Relaxed structures: I-42d ZnSnP2(110) on Fd-3m Si(110)

1 cell of ZnSnP2(110) on 2 of Si(110), with [1-1-1] along [1-1-2]; the film is strained by −3.5% and −3.8% in the plane and +2.6% along its normal. The learned potential PET-MAD placed the film on the substrate, for up to three pairs of terminations. DFT then relaxed up to 6 Å on each side of the interface, with the rest of the substrate held and the rest of the film rigid, and the same atoms of each slab alone.

The interface (4 H, 24 P, 48 Si, 12 Sn and 12 Zn atoms), relaxed in r2SCAN+rVV10:
100
Lattice="3.8403 5.431 0 -3.8403 5.431 0 0 0 60.48" pbc="T T F"
H 0.008 2.223 6.745
H -1.909 4.58 6.745
H 1.932 4.58 6.745
H 0.008 7.654 6.745
Si 0.008 1.355 7.962
Si -1.913 5.451 7.96
Si 1.927 5.451 7.96
Si 0.008 6.786 7.962
Si 0.006 2.723 9.861
Si -1.913 4.077 9.86
Si 1.927 4.077 9.86
Si 0.006 8.154 9.861
Si 0.004 1.359 11.773
Si -1.918 5.435 11.775
Si 1.922 5.435 11.775
Si 0.004 6.79 11.773
Si 0 2.716 13.688
Si -1.92 4.073 13.688
Si 1.92 4.073 13.688
Si 0 8.146 13.688
Si 0 1.358 15.608
Si -1.92 5.431 15.608
Si 1.92 5.431 15.608
Si 0 6.789 15.608
Si 0 2.716 17.528
Si -1.92 4.073 17.528
Si 1.92 4.073 17.528
Si 0 8.146 17.528
Si 0 1.358 19.448
Si -1.92 5.431 19.448
Si 1.92 5.431 19.448
Si 0 6.789 19.448
Si 0 2.716 21.369
Si -1.92 4.073 21.369
Si 1.92 4.073 21.369
Si 0 8.146 21.369
Si 0 1.358 23.289
Si -1.92 5.431 23.289
Si 1.92 5.431 23.289
Si 0 6.789 23.289
Si -0.003 2.714 25.198
Si -1.92 4.073 25.216
Si 1.916 4.072 25.214
Si -0.003 8.153 25.191
Si -0.001 1.369 27.114
Si -1.935 5.43 27.144
Si 1.925 5.439 27.133
Si -0.007 6.769 27.081
Si -0.004 8.173 28.942
Si -1.888 4.024 29.041
Si 1.866 4 29.004
Si -0.018 2.626 29.081
Zn 0.053 1.178 30.931
P 2.016 5.196 30.936
P -2.023 5.1 31.019
Sn -0.058 6.606 30.973
P -0.121 2.365 32.944
Zn -1.939 3.808 32.985
Sn 1.895 3.775 33.039
P 0.079 7.809 33.148
P -1.855 5.089 34.96
Sn -0.019 1.085 35.08
Zn -0.032 6.502 35.087
P 1.804 5.098 35.151
P -0.113 7.814 37.016
Sn -1.943 3.804 37.108
Zn 1.897 3.793 37.108
P 0.066 2.384 37.199
P 1.985 5.1 39.058
Sn -0.025 6.519 39.15
Zn -0.023 1.077 39.15
P -2.034 5.098 39.242
P -0.113 2.383 41.1
Zn -1.943 3.793 41.192
Sn 1.897 3.804 41.192
P 0.067 7.815 41.283
P -1.855 5.1 43.142
Sn -0.025 1.088 43.234
Zn -0.023 6.507 43.234
P 1.806 5.098 43.326
P -0.113 7.814 45.184
Sn -1.943 3.804 45.276
Zn 1.897 3.793 45.276
P 0.066 2.384 45.368
P 1.985 5.1 47.226
Zn -0.023 1.077 47.319
Sn -0.025 6.519 47.318
P -2.034 5.098 47.41
P -0.114 2.358 49.267
Zn -1.944 3.773 49.332
Sn 1.887 3.798 49.343
P 0.054 7.793 49.485
P -1.807 5.102 51.276
Sn -0.005 1.051 51.418
P 1.784 5.104 51.461
Zn -0.024 6.588 51.571
Zn 1.945 3.413 53.023
Sn -2.024 3.41 53.073
P 0.041 2.208 53.653
P -0.119 7.602 53.735

The strained slab of I-42d ZnSnP2(110) alone (24 P, 12 Sn and 12 Zn atoms), relaxed in r2SCAN+rVV10:
48
Lattice="3.8403 5.431 0 -3.8403 5.431 0 0 0 38.4" pbc="T T F"
P -2.053 4.879 7.659
P 1.966 4.913 7.751
Sn -0.111 6.106 8.334
Zn 0.015 0.68 8.403
Zn -1.934 3.883 9.846
P -0.138 2.383 9.944
Sn 1.915 3.763 9.983
P 0.124 7.816 10.118
P -1.864 5.081 11.924
Sn -0.038 1.08 12.07
P 1.803 5.065 12.133
Zn -0.021 6.49 12.077
P -0.113 7.814 14.002
Sn -1.943 3.804 14.094
Zn 1.897 3.793 14.094
P 0.066 2.384 14.185
P 1.985 5.1 16.044
Zn -0.023 1.077 16.136
Sn -0.025 6.519 16.136
P -2.034 5.098 16.228
P -0.113 2.383 18.086
Zn -1.943 3.793 18.178
Sn 1.897 3.804 18.178
P 0.067 7.815 18.27
P -1.855 5.1 20.128
Sn -0.025 1.088 20.22
Zn -0.023 6.507 20.221
P 1.806 5.098 20.312
P -0.113 7.814 22.171
Sn -1.943 3.804 22.263
Zn 1.897 3.793 22.262
P 0.066 2.384 22.354
P 1.985 5.1 24.213
Zn -0.023 1.077 24.305
Sn -0.025 6.519 24.304
P -2.034 5.098 24.396
P -0.114 2.358 26.254
Zn -1.944 3.773 26.318
Sn 1.887 3.798 26.329
P 0.054 7.793 26.471
P -1.807 5.102 28.262
Sn -0.005 1.051 28.405
P 1.784 5.104 28.448
Zn -0.024 6.588 28.558
Zn 1.945 3.413 30.009
Sn -2.024 3.41 30.06
P 0.041 2.208 30.64
P -0.119 7.602 30.721
